Relaxed crystal structures

Fe5B6 (Cmmm), no spin, relaxed in r2SCAN:
{"group": "Cmmm", "cell": {"a": 3.048, "b": 19.647, "c": 2.762}, "sites": [["Fe", "2a", 0, 0, 0], ["Fe", "4i", 0, 0.3858, 0], ["Fe", "4j", 0, 0.1986, 0.5], ["B", "4i", 0, 0.2775, 0], ["B", "4j", 0, 0.0931, 0.5], ["B", "4j", 0, 0.4572, 0.5]]}

V5B6 (Cmmm), no spin, relaxed in r2SCAN:
{"group": "Cmmm", "cell": {"a": 2.965, "b": 21.134, "c": 3.03}, "sites": [["V", "2a", 0, 0, 0], ["V", "4i", 0, 0.3834, 0], ["V", "4j", 0, 0.1943, 0.5], ["B", "4i", 0, 0.274, 0], ["B", "4j", 0, 0.085, 0.5], ["B", "4j", 0, 0.4592, 0.5]]}

HfMn3 (P3m1), relaxed in PBEsol:
{"group": "P3m1", "cell": {"a": 4.768, "c": 7.893}, "sites": [["Hf", "1a", 0, 0, 0], ["Hf", "1a", 0, 0, 0.3796], ["Hf", "1b", "1/3", "2/3", 0.515], ["Mn", "1b", "1/3", "2/3", 0.8788], ["Mn", "1c", "2/3", "1/3", 0.446], ["Mn", "1c", "2/3", "1/3", 0.9454], ["Mn", "3d", 0.4944, 0.5056, 0.1898], ["Mn", "3d", 0.8378, 0.1622, 0.6998]]}
